Relaxed structures from a DFT study of Ti at the coincidence interface of Mo(110) with Ti-terminated TiN(111)

They can include metastable forms and reference structures, such as a clean host or a free molecule. Learned potentials proposed many of the starting structures, and made any amorphous part.

A periodic cell (Mo83N39Ti53), relaxed in r2SCAN with the first 40 atoms held:
175
Lattice="7.2762 2.5725 0 -1.819 12.8626 0 1.4082 1.3979 23.1221" pbc="T T T"
N 3.259 3.461 18.85
N 6.189 3.461 18.849
N 0.016 13.747 18.849
N 1.681 6.017 18.855
N 4.643 6.024 18.851
N 7.595 6.029 18.851
N 3.031 8.578 18.867
N 5.992 8.583 18.862
N 7.358 11.148 18.868
N 1.496 11.155 18.86
N 4.421 11.15 18.865
N 2.935 13.741 18.851
N 5.852 13.734 18.855
Ti 1.846 2.611 20.042
Ti 4.768 2.605 20.049
Ti 3.209 5.189 20.025
Ti 6.176 5.189 20.032
Ti 1.546 7.737 20.031
Ti 4.521 7.745 20.024
Ti 7.502 7.755 20.022
Ti 2.92 10.304 20.05
Ti 5.861 10.306 20.041
Ti -0.001 10.304 20.053
Ti 1.472 12.885 20.053
Ti 4.369 12.88 20.054
Ti 5.852 15.462 20.052
Mo 3.229 3.897 22.427
Mo 5.931 3.897 22.409
Mo 2.426 6.517 22.389
Mo 5.132 6.501 22.402
Mo 7.82 6.482 22.423
Mo 1.534 9.121 22.399
Mo 4.26 9.118 22.399
Mo 6.982 9.105 22.392
Mo 0.562 11.66 22.371
Mo 3.323 11.675 22.378
Mo 6.073 11.687 22.39
Mo -0.437 14.193 22.389
Mo 2.311 14.204 22.375
Mo 5.072 14.217 22.37
Mo 0.952 1.245 1.497
Mo 0.055 3.823 1.526
Mo 2.775 3.821 1.518
Mo 5.499 3.818 1.504
Mo 1.894 6.396 1.51
Mo 4.613 6.396 1.525
Mo 0.979 8.974 1.474
Mo 3.713 8.973 1.478
Mo 6.443 8.97 1.493
Mo 0.05 11.544 1.467
Mo 2.783 11.548 1.465
Mo 5.52 11.55 1.466
Mo 1.863 14.107 1.483
Mo 4.594 14.111 1.474
Mo 1.879 2.536 3.724
Mo 4.604 2.539 3.719
Mo 0.966 5.112 3.723
Mo 3.7 5.108 3.728
Mo 6.429 5.112 3.735
Mo 0.056 7.686 3.707
Mo 2.782 7.682 3.722
Mo 5.51 7.687 3.719
Mo -0.851 10.257 3.698
Mo 1.878 10.257 3.7
Mo 4.605 10.257 3.704
Mo 0.962 12.831 3.707
Mo 3.693 12.831 3.698
Mo 5.509 15.403 3.714
Mo 0.049 3.822 5.948
Mo 1.881 6.404 5.938
Mo 0.967 8.975 5.933
Mo 3.698 8.978 5.934
Mo 6.429 8.97 5.949
Mo 0.058 11.548 5.941
Mo 2.783 11.55 5.936
Mo 5.508 11.55 5.927
Mo 1.885 14.118 5.95
Mo 4.609 14.117 5.948
Mo 0.967 1.254 5.96
Mo 2.779 3.83 5.97
Mo 5.513 3.825 5.962
Mo 4.603 6.399 5.954
Mo 0.036 7.702 8.143
Mo -0.834 10.259 8.147
Mo 1.888 10.261 8.137
Mo 4.601 10.261 8.138
Mo 1.886 2.528 8.194
Mo 4.614 2.543 8.194
Ti 0.945 5.116 8.182
Mo 3.697 5.107 8.193
Mo 6.421 5.118 8.198
Mo 2.766 7.681 8.16
Mo 5.476 7.69 8.17
Mo 0.977 12.844 8.171
Mo 3.711 12.837 8.162
Mo 5.521 15.41 8.181
Mo 1.016 1.272 10.409
Mo 2.752 3.823 10.403
Mo 5.527 3.825 10.415
Mo 1.806 6.368 10.396
Mo 4.537 6.362 10.391
Mo 7.274 6.371 10.41
Mo 6.376 8.924 10.377
Mo 0.923 8.966 10.389
Mo 3.642 8.957 10.396
Mo 0.126 11.583 10.36
Mo 2.817 11.576 10.354
Mo 5.501 11.56 10.376
Mo 1.953 14.144 10.403
Mo 4.689 14.152 10.382
Ti 1.81 2.594 12.731
Ti 4.705 2.593 12.728
Ti 0.348 5.175 12.735
Ti 3.275 5.175 12.731
Ti 6.185 5.172 12.727
Ti 4.675 7.747 12.743
Ti 1.423 12.873 12.735
Ti 4.36 12.867 12.745
Ti 5.786 15.45 12.729
Ti 1.711 7.741 12.752
Ti 0.043 10.292 12.753
Ti 3.022 10.295 12.757
Ti 6.006 10.305 12.755
N 3.257 1.734 13.931
N 1.777 4.325 13.919
N 4.697 4.32 13.923
N 7.616 4.314 13.928
N 0.229 6.899 13.913
N 3.183 6.903 13.912
N 6.124 6.902 13.915
N 1.576 9.46 13.926
N 4.54 9.467 13.92
N 0.01 12.018 13.932
N 2.947 12.021 13.931
N 5.895 12.025 13.929
N 4.359 14.592 13.932
Ti 3.224 3.461 15.128
Ti 6.15 3.456 15.127
Ti 1.703 6.043 15.133
Ti 4.64 6.041 15.132
Ti 7.573 6.037 15.129
Ti 0.139 8.604 15.138
Ti 3.09 8.609 15.138
Ti 6.038 8.615 15.134
Ti 1.515 11.167 15.131
Ti 4.464 11.171 15.135
Ti -0.02 13.741 15.126
Ti 2.911 13.739 15.126
Ti 5.848 13.738 15.129
N 1.793 2.596 16.386
N 4.721 2.595 16.388
N 3.199 5.169 16.383
N 6.137 5.169 16.383
N 1.632 7.739 16.391
N 4.583 7.74 16.386
N 7.531 7.74 16.383
N 0.068 10.31 16.398
N 3.009 10.311 16.398
N 5.957 10.311 16.395
N 1.478 12.883 16.395
N 4.408 12.883 16.397
N 5.827 15.456 16.392
Ti 1.749 4.311 17.647
Ti 3.123 6.874 17.642
Ti 6.075 6.879 17.643
Ti 1.563 9.437 17.649
Ti 4.503 9.436 17.646
Ti 7.449 9.44 17.644
Ti 4.694 4.313 17.651
Ti 7.632 4.314 17.655
Ti 0.048 12.02 17.653
Ti 2.975 12.016 17.652
Ti 5.904 12.012 17.651
Ti 1.47 14.602 17.655
Ti 4.398 14.598 17.654

A periodic cell (Mo83N39Ti53), relaxed in r2SCAN with the first 40 atoms held:
175
Lattice="7.2762 2.5725 0 -1.819 12.8626 0 1.4082 1.3979 23.1221" pbc="T T T"
N 3.259 3.461 18.85
N 6.189 3.461 18.849
N 0.016 13.747 18.849
N 1.681 6.017 18.855
N 4.643 6.024 18.851
N 7.595 6.029 18.851
N 3.031 8.578 18.867
N 5.992 8.583 18.862
N 7.358 11.148 18.868
N 1.496 11.155 18.86
N 4.421 11.15 18.865
N 2.935 13.741 18.851
N 5.852 13.734 18.855
Ti 1.846 2.611 20.042
Ti 4.768 2.605 20.049
Ti 3.209 5.189 20.025
Ti 6.176 5.189 20.032
Ti 1.546 7.737 20.031
Ti 4.521 7.745 20.024
Ti 7.502 7.755 20.022
Ti 2.92 10.304 20.05
Ti 5.861 10.306 20.041
Ti -0.001 10.304 20.053
Ti 1.472 12.885 20.053
Ti 4.369 12.88 20.054
Ti 5.852 15.462 20.052
Mo 3.229 3.897 22.427
Mo 5.931 3.897 22.409
Mo 2.426 6.517 22.389
Mo 5.132 6.501 22.402
Mo 7.82 6.482 22.423
Mo 1.534 9.121 22.399
Mo 4.26 9.118 22.399
Mo 6.982 9.105 22.392
Mo 0.562 11.66 22.371
Mo 3.323 11.675 22.378
Mo 6.073 11.687 22.39
Mo -0.437 14.193 22.389
Mo 2.311 14.204 22.375
Mo 5.072 14.217 22.37
Mo 0.953 1.244 1.495
Mo 0.055 3.821 1.523
Mo 2.776 3.821 1.518
Mo 5.5 3.819 1.505
Mo 1.894 6.393 1.506
Mo 4.614 6.397 1.523
Mo 0.979 8.974 1.477
Mo 3.714 8.971 1.482
Mo 6.446 8.968 1.493
Mo 0.051 11.544 1.465
Mo 2.784 11.547 1.465
Mo 5.52 11.548 1.468
Mo 1.864 14.108 1.482
Mo 4.595 14.109 1.476
Mo 1.878 2.535 3.723
Mo 4.602 2.536 3.72
Mo 0.971 5.111 3.725
Mo 3.699 5.109 3.73
Mo 6.428 5.108 3.729
Mo 0.063 7.683 3.707
Mo 2.789 7.688 3.722
Mo 5.517 7.683 3.719
Mo -0.852 10.251 3.706
Mo 1.878 10.257 3.699
Mo 4.609 10.256 3.7
Mo 0.961 12.827 3.706
Mo 3.692 12.829 3.698
Mo 5.509 15.399 3.714
Mo 1.878 6.394 5.947
Mo 0.969 8.972 5.931
Mo 3.694 8.964 5.923
Mo 0.061 11.549 5.936
Mo 2.79 11.544 5.94
Mo 5.519 11.552 5.917
Mo 1.881 14.117 5.947
Mo 4.613 14.117 5.946
Mo 0.971 1.254 5.962
Mo 0.06 3.824 5.956
Mo 2.785 3.824 5.966
Mo 5.516 3.825 5.966
Mo 4.603 6.396 5.956
Mo 6.423 8.972 5.95
Mo 0.058 7.683 8.142
Mo -0.832 10.253 8.149
Mo 1.872 10.261 8.133
Ti 4.603 10.257 8.126
Mo 1.884 2.536 8.197
Mo 4.621 2.536 8.191
Mo 0.952 5.107 8.189
Mo 3.683 5.107 8.193
Mo 6.422 5.111 8.196
Mo 2.764 7.691 8.162
Mo 5.501 7.669 8.172
Mo 0.985 12.837 8.173
Mo 3.71 12.847 8.156
Mo 5.536 15.405 8.182
Mo 2.835 11.565 10.348
Mo 1.023 1.271 10.409
Mo 2.769 3.813 10.408
Mo 5.534 3.829 10.41
Mo 1.804 6.353 10.387
Mo 4.539 6.361 10.39
Mo 7.286 6.371 10.403
Mo 3.626 8.947 10.401
Mo 6.342 8.946 10.377
Mo 0.922 8.964 10.394
Mo 0.135 11.587 10.366
Mo 5.513 11.559 10.383
Mo 1.959 14.146 10.403
Mo 4.698 14.152 10.382
Ti 1.81 2.598 12.729
Ti 4.705 2.594 12.728
Ti 0.347 5.177 12.731
Ti 3.274 5.177 12.728
Ti 6.185 5.174 12.727
Ti 4.676 7.747 12.744
Ti 1.423 12.873 12.732
Ti 4.358 12.87 12.745
Ti 5.786 15.451 12.73
Ti 1.707 7.743 12.754
Ti 0.04 10.292 12.754
Ti 3.019 10.298 12.759
Ti 6.005 10.305 12.761
N 3.257 1.736 13.931
N 1.775 4.328 13.917
N 4.697 4.321 13.923
N 7.615 4.315 13.927
N 0.227 6.901 13.914
N 3.182 6.905 13.911
N 6.122 6.903 13.914
N 1.574 9.461 13.927
N 4.538 9.467 13.92
N 0.009 12.02 13.931
N 2.945 12.022 13.929
N 5.892 12.026 13.93
N 4.359 14.594 13.932
Ti 3.223 3.463 15.128
Ti 6.149 3.457 15.126
Ti 1.701 6.043 15.132
Ti 4.639 6.042 15.131
Ti 7.571 6.039 15.129
Ti 0.138 8.606 15.14
Ti 3.089 8.611 15.138
Ti 6.036 8.615 15.134
Ti 1.513 11.17 15.132
Ti 4.462 11.172 15.137
Ti -0.019 13.742 15.126
Ti 2.91 13.739 15.125
Ti 5.847 13.738 15.129
N 1.792 2.598 16.385
N 4.72 2.596 16.388
N 3.198 5.17 16.382
N 6.136 5.17 16.383
N 1.63 7.74 16.391
N 4.582 7.741 16.386
N 7.531 7.741 16.383
N 0.067 10.311 16.399
N 3.008 10.312 16.398
N 5.956 10.312 16.395
N 1.477 12.884 16.395
N 4.407 12.884 16.397
N 5.827 15.458 16.392
Ti 1.749 4.311 17.647
Ti 3.123 6.873 17.642
Ti 6.075 6.879 17.643
Ti 1.563 9.437 17.648
Ti 4.503 9.437 17.647
Ti 7.449 9.441 17.643
Ti 4.694 4.314 17.651
Ti 7.632 4.314 17.654
Ti 0.048 12.02 17.653
Ti 2.975 12.016 17.651
Ti 5.905 12.012 17.651
Ti 1.47 14.602 17.655
Ti 4.398 14.598 17.655

A periodic cell (Mo83N39Ti53), relaxed in r2SCAN with the first 40 atoms held:
175
Lattice="7.2762 2.5725 0 -1.819 12.8626 0 1.4082 1.3979 23.1221" pbc="T T T"
N 3.259 3.461 18.85
N 6.189 3.461 18.849
N 0.016 13.747 18.849
N 1.681 6.017 18.855
N 4.643 6.024 18.851
N 7.595 6.029 18.851
N 3.031 8.578 18.867
N 5.992 8.583 18.862
N 7.358 11.148 18.868
N 1.496 11.155 18.86
N 4.421 11.15 18.865
N 2.935 13.741 18.851
N 5.852 13.734 18.855
Ti 1.846 2.611 20.042
Ti 4.768 2.605 20.049
Ti 3.209 5.189 20.025
Ti 6.176 5.189 20.032
Ti 1.546 7.737 20.031
Ti 4.521 7.745 20.024
Ti 7.502 7.755 20.022
Ti 2.92 10.304 20.05
Ti 5.861 10.306 20.041
Ti -0.001 10.304 20.053
Ti 1.472 12.885 20.053
Ti 4.369 12.88 20.054
Ti 5.852 15.462 20.052
Mo 3.229 3.897 22.427
Mo 5.931 3.897 22.409
Mo 2.426 6.517 22.389
Mo 5.132 6.501 22.402
Mo 7.82 6.482 22.423
Mo 1.534 9.121 22.399
Mo 4.26 9.118 22.399
Mo 6.982 9.105 22.392
Mo 0.562 11.66 22.371
Mo 3.323 11.675 22.378
Mo 6.073 11.687 22.39
Mo -0.437 14.193 22.389
Mo 2.311 14.204 22.375
Mo 5.072 14.217 22.37
Mo 0.954 1.244 1.494
Mo 0.056 3.825 1.527
Mo 2.775 3.82 1.516
Mo 5.502 3.819 1.506
Mo 1.896 6.395 1.508
Mo 4.614 6.394 1.519
Mo 0.98 8.975 1.473
Mo 3.713 8.971 1.485
Mo 6.445 8.969 1.494
Mo 0.051 11.542 1.47
Mo 2.785 11.549 1.463
Mo 5.52 11.549 1.467
Mo 1.865 14.108 1.483
Mo 4.595 14.113 1.472
Mo 1.88 2.537 3.726
Mo 4.604 2.537 3.717
Mo 0.972 5.109 3.723
Mo 3.703 5.11 3.728
Mo 6.43 5.109 3.73
Mo 0.061 7.685 3.706
Mo 2.79 7.683 3.714
Mo 5.518 7.688 3.727
Mo -0.851 10.257 3.696
Mo 1.879 10.252 3.707
Mo 4.608 10.259 3.702
Mo 0.963 12.828 3.707
Mo 3.693 12.828 3.7
Mo 5.51 15.4 3.713
Mo 0.974 8.979 5.92
Mo 3.702 8.971 5.935
Mo 6.424 8.965 5.929
Mo 0.063 11.547 5.939
Mo 5.519 11.545 5.938
Mo 2.788 11.552 5.93
Mo 4.61 14.119 5.941
Mo 0.974 1.254 5.962
Mo 0.056 3.825 5.961
Mo 2.79 3.826 5.96
Mo 5.518 3.825 5.966
Mo 1.876 6.401 5.956
Mo 4.606 6.395 5.953
Mo 1.885 14.118 5.955
Ti 0.045 7.687 8.135
Mo -0.837 10.275 8.145
Mo 1.892 10.252 8.138
Mo 4.59 10.262 8.131
Mo 1.883 2.541 8.196
Mo 4.62 2.541 8.192
Mo 0.959 5.096 8.182
Mo 3.69 5.107 8.195
Mo 6.421 5.108 8.196
Mo 2.782 7.684 8.158
Mo 5.496 7.692 8.177
Mo 0.992 12.836 8.172
Mo 3.717 12.837 8.163
Mo 5.536 15.403 8.182
Mo 1.024 1.271 10.408
Mo 2.77 3.814 10.412
Mo 5.535 3.828 10.411
Mo 1.794 6.367 10.376
Mo 4.54 6.357 10.393
Mo 7.287 6.372 10.4
Mo 3.641 8.949 10.396
Mo 6.35 8.935 10.394
Mo 0.937 8.97 10.401
Mo 5.523 11.546 10.363
Mo 0.137 11.583 10.363
Mo 2.829 11.58 10.36
Mo 1.961 14.146 10.4
Mo 4.698 14.154 10.386
Ti 1.809 2.598 12.727
Ti 4.706 2.594 12.73
Ti 0.347 5.176 12.735
Ti 3.274 5.177 12.727
Ti 6.185 5.174 12.727
Ti 4.672 7.747 12.744
Ti 1.423 12.874 12.735
Ti 4.357 12.868 12.741
Ti 5.786 15.451 12.729
Ti 1.707 7.742 12.757
Ti 0.041 10.294 12.754
Ti 3.017 10.295 12.758
Ti 6.003 10.306 12.759
N 3.256 1.736 13.93
N 1.775 4.327 13.918
N 4.697 4.322 13.922
N 7.615 4.314 13.927
N 0.226 6.9 13.915
N 3.18 6.904 13.913
N 6.123 6.904 13.913
N 1.573 9.46 13.928
N 4.538 9.467 13.92
N 0.009 12.019 13.931
N 2.945 12.022 13.93
N 5.892 12.026 13.928
N 4.358 14.593 13.931
Ti 3.223 3.462 15.128
Ti 6.149 3.457 15.127
Ti 1.702 6.043 15.133
Ti 4.639 6.042 15.13
Ti 7.57 6.038 15.13
Ti 0.137 8.604 15.139
Ti 3.089 8.612 15.139
Ti 6.035 8.615 15.135
Ti 1.513 11.168 15.132
Ti 4.461 11.173 15.136
Ti -0.02 13.742 15.125
Ti 2.911 13.739 15.126
Ti 5.846 13.738 15.127
N 1.792 2.597 16.385
N 4.72 2.596 16.388
N 3.199 5.169 16.383
N 6.136 5.17 16.383
N 1.63 7.74 16.392
N 4.581 7.74 16.386
N 7.53 7.741 16.383
N 0.066 10.311 16.398
N 3.008 10.312 16.398
N 5.956 10.312 16.395
N 1.477 12.884 16.395
N 4.407 12.883 16.397
N 5.827 15.457 16.391
Ti 1.749 4.311 17.647
Ti 3.123 6.874 17.642
Ti 6.075 6.879 17.643
Ti 1.563 9.437 17.649
Ti 4.503 9.437 17.646
Ti 7.449 9.44 17.644
Ti 4.694 4.314 17.651
Ti 7.633 4.314 17.654
Ti 0.047 12.02 17.654
Ti 2.974 12.015 17.651
Ti 5.904 12.012 17.65
Ti 1.47 14.602 17.655
Ti 4.398 14.598 17.654

A periodic cell (Mo83N39Ti53), relaxed in r2SCAN with the first 40 atoms held:
175
Lattice="7.2762 2.5725 0 -1.819 12.8626 0 1.4082 1.3979 23.1221" pbc="T T T"
N 3.259 3.461 18.85
N 6.189 3.461 18.849
N 0.016 13.747 18.849
N 1.681 6.017 18.855
N 4.643 6.024 18.851
N 7.595 6.029 18.851
N 3.031 8.578 18.867
N 5.992 8.583 18.862
N 7.358 11.148 18.868
N 1.496 11.155 18.86
N 4.421 11.15 18.865
N 2.935 13.741 18.851
N 5.852 13.734 18.855
Ti 1.846 2.611 20.042
Ti 4.768 2.605 20.049
Ti 3.209 5.189 20.025
Ti 6.176 5.189 20.032
Ti 1.546 7.737 20.031
Ti 4.521 7.745 20.024
Ti 7.502 7.755 20.022
Ti 2.92 10.304 20.05
Ti 5.861 10.306 20.041
Ti -0.001 10.304 20.053
Ti 1.472 12.885 20.053
Ti 4.369 12.88 20.054
Ti 5.852 15.462 20.052
Mo 3.229 3.897 22.427
Mo 5.931 3.897 22.409
Mo 2.426 6.517 22.389
Mo 5.132 6.501 22.402
Mo 7.82 6.482 22.423
Mo 1.534 9.121 22.399
Mo 4.26 9.118 22.399
Mo 6.982 9.105 22.392
Mo 0.562 11.66 22.371
Mo 3.323 11.675 22.378
Mo 6.073 11.687 22.39
Mo -0.437 14.193 22.389
Mo 2.311 14.204 22.375
Mo 5.072 14.217 22.37
Mo 0.952 1.243 1.494
Mo 0.056 3.823 1.524
Mo 2.774 3.82 1.516
Mo 5.5 3.82 1.508
Mo 1.893 6.396 1.513
Mo 4.614 6.396 1.522
Mo 0.98 8.976 1.47
Mo 3.713 8.973 1.481
Mo 6.445 8.97 1.494
Mo 0.05 11.544 1.467
Mo 2.784 11.549 1.464
Mo 5.52 11.547 1.469
Mo 1.865 14.108 1.484
Mo 4.594 14.112 1.473
Mo 1.88 2.537 3.724
Mo 4.603 2.539 3.72
Mo 0.97 5.11 3.724
Mo 3.701 5.113 3.735
Mo 6.43 5.108 3.727
Mo 0.057 7.682 3.716
Mo 2.783 7.687 3.714
Mo 5.513 7.686 3.718
Mo -0.851 10.256 3.698
Mo 1.877 10.256 3.7
Mo 4.606 10.258 3.702
Mo 0.962 12.831 3.704
Mo 3.694 12.829 3.7
Mo 5.509 15.402 3.714
Mo 1.878 6.399 5.947
Mo 4.599 6.394 5.943
Mo 0.968 8.979 5.929
Mo 3.701 8.971 5.944
Mo 6.431 8.977 5.932
Mo 0.059 11.549 5.942
Mo 5.514 11.549 5.931
Mo 2.781 11.55 5.929
Mo 4.611 14.119 5.948
Mo 0.974 1.255 5.956
Mo 0.051 3.83 5.966
Mo 2.783 3.825 5.962
Mo 5.512 3.827 5.965
Mo 1.883 14.116 5.955
Mo 0.046 7.681 8.145
Mo -0.831 10.262 8.148
Mo 1.885 10.262 8.14
Mo 4.596 10.274 8.134
Mo 1.882 2.539 8.198
Mo 4.61 2.544 8.19
Mo 0.963 5.109 8.186
Mo 3.686 5.117 8.195
Mo 6.427 5.098 8.194
Mo 2.748 7.692 8.155
Ti 5.488 7.689 8.167
Mo 0.982 12.839 8.172
Mo 3.716 12.833 8.16
Mo 5.524 15.414 8.182
Mo 1.019 1.271 10.413
Mo 2.764 3.81 10.412
Mo 5.529 3.831 10.412
Mo 1.806 6.357 10.385
Mo 4.528 6.362 10.399
Mo 7.271 6.381 10.395
Mo 3.657 8.939 10.383
Mo 6.364 8.946 10.399
Mo 0.927 8.973 10.394
Mo 0.128 11.585 10.361
Mo 2.82 11.578 10.36
Mo 5.505 11.557 10.372
Mo 1.955 14.144 10.399
Mo 4.691 14.154 10.381
Ti 1.809 2.598 12.727
Ti 4.705 2.593 12.728
Ti 0.347 5.175 12.736
Ti 3.274 5.175 12.729
Ti 6.186 5.171 12.731
Ti 4.676 7.746 12.745
Ti 1.424 12.873 12.736
Ti 4.359 12.868 12.744
Ti 5.786 15.451 12.73
Ti 1.707 7.742 12.753
Ti 0.044 10.291 12.753
Ti 3.021 10.296 12.755
Ti 6.008 10.305 12.758
N 3.257 1.735 13.93
N 1.776 4.326 13.919
N 4.698 4.321 13.923
N 7.615 4.313 13.928
N 0.229 6.899 13.914
N 3.182 6.904 13.912
N 6.123 6.902 13.915
N 1.576 9.46 13.927
N 4.541 9.466 13.918
N 0.01 12.018 13.931
N 2.947 12.02 13.93
N 5.894 12.026 13.929
N 4.359 14.593 13.932
Ti 3.224 3.461 15.128
Ti 6.149 3.456 15.128
Ti 1.704 6.044 15.134
Ti 4.641 6.041 15.131
Ti 7.572 6.038 15.13
Ti 0.139 8.604 15.139
Ti 3.09 8.611 15.137
Ti 6.037 8.614 15.136
Ti 1.515 11.167 15.131
Ti 4.463 11.172 15.135
Ti -0.019 13.742 15.126
Ti 2.912 13.738 15.126
Ti 5.848 13.738 15.128
N 1.793 2.597 16.385
N 4.721 2.595 16.388
N 3.199 5.168 16.382
N 6.137 5.169 16.383
N 1.631 7.739 16.391
N 4.582 7.74 16.386
N 7.531 7.741 16.383
N 0.067 10.31 16.398
N 3.009 10.311 16.397
N 5.957 10.312 16.395
N 1.478 12.883 16.395
N 4.408 12.882 16.397
N 5.828 15.456 16.392
Ti 1.749 4.31 17.648
Ti 3.123 6.873 17.642
Ti 6.075 6.879 17.643
Ti 1.563 9.437 17.648
Ti 4.503 9.437 17.646
Ti 7.449 9.44 17.644
Ti 4.693 4.313 17.652
Ti 7.632 4.314 17.654
Ti 0.048 12.02 17.653
Ti 2.974 12.015 17.652
Ti 5.904 12.012 17.651
Ti 1.47 14.603 17.655
Ti 4.398 14.598 17.654

A periodic cell (Mo83N39Ti53), relaxed in r2SCAN with the first 40 atoms held:
175
Lattice="7.2762 2.5725 0 -1.819 12.8626 0 1.4082 1.3979 23.1221" pbc="T T T"
N 3.259 3.461 18.85
N 6.189 3.461 18.849
N 0.016 13.747 18.849
N 1.681 6.017 18.855
N 4.643 6.024 18.851
N 7.595 6.029 18.851
N 3.031 8.578 18.867
N 5.992 8.583 18.862
N 7.358 11.148 18.868
N 1.496 11.155 18.86
N 4.421 11.15 18.865
N 2.935 13.741 18.851
N 5.852 13.734 18.855
Ti 1.846 2.611 20.042
Ti 4.768 2.605 20.049
Ti 3.209 5.189 20.025
Ti 6.176 5.189 20.032
Ti 1.546 7.737 20.031
Ti 4.521 7.745 20.024
Ti 7.502 7.755 20.022
Ti 2.92 10.304 20.05
Ti 5.861 10.306 20.041
Ti -0.001 10.304 20.053
Ti 1.472 12.885 20.053
Ti 4.369 12.88 20.054
Ti 5.852 15.462 20.052
Mo 3.229 3.897 22.427
Mo 5.931 3.897 22.409
Mo 2.426 6.517 22.389
Mo 5.132 6.501 22.402
Mo 7.82 6.482 22.423
Mo 1.534 9.121 22.399
Mo 4.26 9.118 22.399
Mo 6.982 9.105 22.392
Mo 0.562 11.66 22.371
Mo 3.323 11.675 22.378
Mo 6.073 11.687 22.39
Mo -0.437 14.193 22.389
Mo 2.311 14.204 22.375
Mo 5.072 14.217 22.37
Mo 0.955 1.244 1.495
Mo 0.056 3.822 1.522
Mo 2.776 3.823 1.52
Mo 5.5 3.818 1.504
Mo 1.895 6.396 1.51
Mo 4.616 6.396 1.521
Mo 0.98 8.975 1.472
Mo 3.714 8.972 1.482
Mo 6.444 8.969 1.498
Mo 0.051 11.545 1.466
Mo 2.785 11.546 1.467
Mo 5.521 11.55 1.465
Mo 1.865 14.108 1.483
Mo 4.595 14.112 1.473
Mo 1.88 2.538 3.726
Mo 4.604 2.539 3.72
Mo 0.972 5.115 3.732
Mo 3.703 5.109 3.727
Mo 6.432 5.109 3.728
Mo 0.058 7.687 3.707
Mo 2.787 7.686 3.712
Mo 5.518 7.683 3.719
Mo -0.851 10.256 3.698
Mo 1.879 10.258 3.698
Mo 4.607 10.254 3.711
Mo 0.964 12.829 3.706
Mo 3.695 12.829 3.701
Mo 5.51 15.402 3.711
Mo 1.875 6.393 5.936
Mo 0.973 8.972 5.939
Mo 3.704 8.978 5.925
Mo 6.43 8.972 5.941
Mo 0.058 11.549 5.934
Mo 2.788 11.549 5.933
Mo 5.516 11.553 5.928
Mo 4.613 14.12 5.948
Mo 0.974 1.253 5.962
Mo 0.057 3.824 5.958
Mo 2.784 3.826 5.965
Mo 5.521 3.827 5.96
Mo 4.602 6.402 5.961
Mo 1.886 14.118 5.955
Mo 0.03 7.692 8.14
Mo 1.883 10.274 8.135
Mo 4.608 10.253 8.135
Mo 1.88 2.54 8.195
Mo 4.616 2.547 8.192
Mo 0.953 5.119 8.187
Mo 3.694 5.097 8.189
Mo 6.426 5.108 8.198
Ti 2.764 7.688 8.151
Mo 5.51 7.684 8.174
Mo -0.832 10.264 8.15
Mo 0.989 12.834 8.171
Mo 3.721 12.837 8.16
Mo 5.532 15.409 8.184
Mo 1.023 1.27 10.409
Mo 2.767 3.815 10.409
Mo 5.535 3.829 10.415
Mo 1.798 6.358 10.392
Mo 4.528 6.37 10.383
Mo 7.286 6.368 10.403
Mo 6.363 8.935 10.389
Mo 0.946 8.956 10.38
Mo 3.651 8.958 10.405
Mo 0.135 11.585 10.366
Mo 2.827 11.576 10.355
Mo 5.512 11.563 10.375
Mo 1.959 14.146 10.399
Mo 4.697 14.155 10.382
Ti 1.81 2.598 12.727
Ti 4.705 2.594 12.728
Ti 0.345 5.175 12.734
Ti 3.274 5.175 12.731
Ti 6.184 5.174 12.726
Ti 4.673 7.747 12.747
Ti 1.422 12.874 12.734
Ti 4.359 12.868 12.744
Ti 5.786 15.451 12.731
Ti 1.707 7.743 12.755
Ti 0.039 10.292 12.75
Ti 3.02 10.297 12.757
Ti 6.001 10.304 12.758
N 3.257 1.736 13.931
N 1.776 4.327 13.918
N 4.697 4.321 13.923
N 7.615 4.315 13.927
N 0.226 6.901 13.914
N 3.18 6.904 13.913
N 6.121 6.904 13.915
N 1.573 9.46 13.925
N 4.538 9.466 13.922
N 0.009 12.019 13.931
N 2.945 12.021 13.93
N 5.892 12.026 13.93
N 4.358 14.593 13.932
Ti 3.222 3.461 15.129
Ti 6.149 3.457 15.126
Ti 1.702 6.043 15.132
Ti 4.64 6.042 15.131
Ti 7.572 6.038 15.129
Ti 0.137 8.605 15.138
Ti 3.088 8.61 15.138
Ti 6.037 8.616 15.136
Ti 1.512 11.168 15.131
Ti 4.462 11.172 15.136
Ti -0.02 13.742 15.126
Ti 2.911 13.739 15.125
Ti 5.847 13.738 15.128
N 1.792 2.597 16.385
N 4.72 2.596 16.388
N 3.198 5.169 16.382
N 6.136 5.17 16.383
N 1.63 7.74 16.391
N 4.581 7.74 16.387
N 7.53 7.74 16.383
N 0.067 10.311 16.398
N 3.009 10.312 16.398
N 5.956 10.312 16.396
N 1.478 12.883 16.395
N 4.407 12.883 16.397
N 5.827 15.457 16.391
Ti 1.748 4.311 17.648
Ti 3.123 6.873 17.642
Ti 6.075 6.879 17.644
Ti 1.563 9.437 17.648
Ti 4.503 9.437 17.647
Ti 7.449 9.44 17.643
Ti 4.694 4.313 17.651
Ti 7.632 4.314 17.654
Ti 0.047 12.02 17.653
Ti 2.974 12.016 17.652
Ti 5.904 12.011 17.65
Ti 1.47 14.602 17.655
Ti 4.398 14.598 17.654
